Relaxed point defects in CuInSnSe4 (I-4)

Each is one defect in a periodic cell, named by the atoms that it adds and removes. Nearby atoms may have rearranged, and its site needn't be the most stable one. Unless it was free, the lattice is the bulk crystal's, which may come from another functional.

One interstitial Cd atom (CdCu8In8Se32Sn8, charge +2), relaxed in r2SCAN:
57
Lattice="-11.5549 0 0 0 -11.5549 0 -5.7774 -5.7774 11.3525" pbc="T T T"
Se -4.504 -7.155 1.239
Se -1.306 -4.369 1.243
Se -7.263 -10.295 1.405
Se -1.456 -10.292 1.446
Se -10.077 -7.033 1.425
Se -7.27 -4.49 1.434
Se -10.097 -1.225 1.399
Se -4.341 -1.234 1.438
Sn -11.457 -8.73 2.751
Cd -2.902 -5.766 2.812
Sn -11.497 -2.794 2.847
Sn -5.881 -2.799 2.756
Sn -5.857 -8.736 2.853
Se -13.185 -12.931 4.148
Se -7.438 -7.188 4.147
Se -9.92 -4.343 4.145
Se -7.456 -12.929 4.171
Se -4.168 -10.153 4.151
Se -9.899 -10.148 4.194
Se -13.039 -7.367 4.346
Se -4.308 -4.163 4.354
Cu -8.656 -8.664 5.648
Cu -8.7 -2.865 5.628
Cu -14.335 -14.31 5.72
In -5.802 -11.554 5.664
In -11.559 -11.531 5.673
Cu -3.014 -8.77 5.712
In -5.877 -5.837 5.727
In -11.475 -5.696 5.727
Se -10.129 -13.167 7.115
Se -4.35 -13.155 7.129
Se -13.005 -9.924 7.128
Se -7.215 -9.916 7.12
Se -10.098 -7.395 7.118
Se -4.353 -7.393 7.13
Se -12.996 -4.141 7.131
Se -7.261 -4.134 7.106
Sn -14.459 -11.538 8.482
Sn -8.675 -11.542 8.465
Sn -14.453 -5.769 8.497
Sn -8.68 -5.761 8.492
Se -16.092 -15.855 9.818
Se -10.315 -15.868 9.835
Se -12.835 -13.008 9.807
Se -7.045 -13.016 9.805
Se -16.085 -10.064 9.801
Se -10.316 -10.064 9.796
Se -12.822 -7.233 9.833
Se -7.049 -7.213 9.832
In -8.602 -14.51 11.236
Cu -17.227 -11.653 11.215
Cu -11.688 -11.431 11.215
In -8.754 -8.575 11.234
In -14.448 -14.442 11.273
In -14.468 -8.648 11.284
Cu -11.575 -5.779 11.307
Cu -5.794 -5.752 11.298

One interstitial Cd atom (CdCu8In8Se32Sn8), loosely relaxed in r2SCAN:
57
Lattice="-11.5549 0 0 0 -11.5549 0 -5.7774 -5.7774 11.3525" pbc="T T T"
Cu -0.094 -11.548 0.022
Cu -5.656 -0.028 0.022
Se -4.501 -7.178 1.3
Se -1.265 -4.386 1.294
Se -7.193 -10.288 1.418
Se -10.119 -1.286 1.418
Se -1.719 -10.562 1.53
Se -9.748 -6.802 1.484
Se -7.571 -4.773 1.489
Se -4.014 -0.997 1.52
Sn -5.923 -2.757 2.437
Sn -11.445 -8.75 2.47
Sn -5.84 -8.744 2.922
Cd -2.898 -5.758 2.907
Sn -11.487 -2.824 2.922
Se -7.439 -12.951 4.159
Se -9.923 -10.125 4.158
Se -13.14 -12.981 4.277
Se -4.203 -10.137 4.298
Se -13.004 -7.406 4.322
Se -7.389 -7.221 4.275
Se -9.95 -4.337 4.297
Se -4.366 -4.109 4.29
Cu -8.655 -14.37 5.678
In -5.879 -11.622 5.697
In -11.468 -11.492 5.682
Cu -8.673 -8.727 5.689
In -5.785 -5.766 5.736
Cu -14.378 -14.396 5.762
Cu -2.965 -8.708 5.761
In -11.553 -5.777 5.766
Se -7.238 -4.129 7.143
Se -4.362 -13.184 7.162
Se -10.093 -13.139 7.191
Se -7.24 -9.96 7.199
Se -12.98 -9.934 7.153
Se -10.096 -7.426 7.156
Se -4.323 -7.353 7.194
Se -13.017 -4.179 7.204
Sn -14.442 -11.563 8.474
Sn -8.659 -5.78 8.492
Sn -8.67 -11.552 8.615
Sn -14.443 -5.777 8.635
Se -12.776 -13.044 9.735
Se -16.108 -10.07 9.723
Se -10.321 -15.866 9.779
Se -6.996 -7.245 9.783
Se -16.061 -15.845 9.99
Se -7.046 -13.036 9.991
Se -10.299 -10.073 9.994
Se -12.824 -7.262 9.993
In -8.633 -14.632 11.331
In -14.365 -14.351 11.34
Cu -17.095 -11.654 11.282
Cu -11.778 -11.478 11.297
In -14.51 -8.786 11.337
In -8.686 -8.493 11.319

One interstitial Cd atom (CdCu8In8Se32Sn8, charge +1, atomic moments summing to 0.7 μB), relaxed in r2SCAN:
57
Lattice="-11.5549 0 0 0 -11.5549 0 -5.7774 -5.7774 11.3525" pbc="T T T"
Se -4.505 -7.164 1.247
Se -1.291 -4.375 1.238
Se -1.579 -10.418 1.449
Se -7.226 -10.288 1.379
Se -9.929 -6.931 1.425
Se -7.409 -4.61 1.437
Se -10.114 -1.254 1.383
Se -4.188 -1.126 1.445
Sn -11.462 -8.73 2.631
Sn -5.912 -2.769 2.623
Cd -2.906 -5.754 2.833
Sn -5.854 -8.736 2.864
Sn -11.502 -2.804 2.859
Se -13.17 -12.943 4.184
Se -7.475 -12.917 4.167
Se -9.9 -10.141 4.164
Se -4.188 -10.14 4.203
Se -7.42 -7.198 4.185
Se -9.946 -4.337 4.194
Se -13.047 -7.37 4.338
Se -4.331 -4.137 4.321
Cu -8.697 -14.393 5.634
Cu -8.672 -8.681 5.649
Cu -14.357 -14.336 5.718
In -5.843 -11.574 5.669
In -11.519 -11.509 5.657
Cu -3.009 -8.732 5.727
In -5.839 -5.801 5.713
In -11.529 -5.719 5.731
Se -10.126 -13.154 7.137
Se -4.363 -13.164 7.125
Se -12.999 -9.924 7.114
Se -7.236 -9.924 7.142
Se -10.111 -7.4 7.112
Se -7.255 -4.122 7.096
Se -4.353 -7.366 7.152
Se -13.014 -4.142 7.153
Sn -14.453 -11.545 8.454
Sn -8.68 -11.544 8.511
Sn -14.452 -5.764 8.542
Sn -8.674 -5.765 8.459
Se -12.806 -13.02 9.746
Se -16.097 -10.06 9.736
Se -10.321 -15.858 9.77
Se -7.024 -7.227 9.769
Se -16.082 -15.847 9.877
Se -7.05 -13.015 9.87
Se -10.316 -10.069 9.86
Se -12.826 -7.235 9.887
Cu -17.167 -11.643 11.226
Cu -11.729 -11.448 11.24
In -8.724 -8.533 11.235
In -8.622 -14.566 11.251
In -14.408 -14.393 11.278
In -14.49 -8.708 11.283
Cu -11.496 -5.782 11.31
Cu -5.833 -5.764 11.303
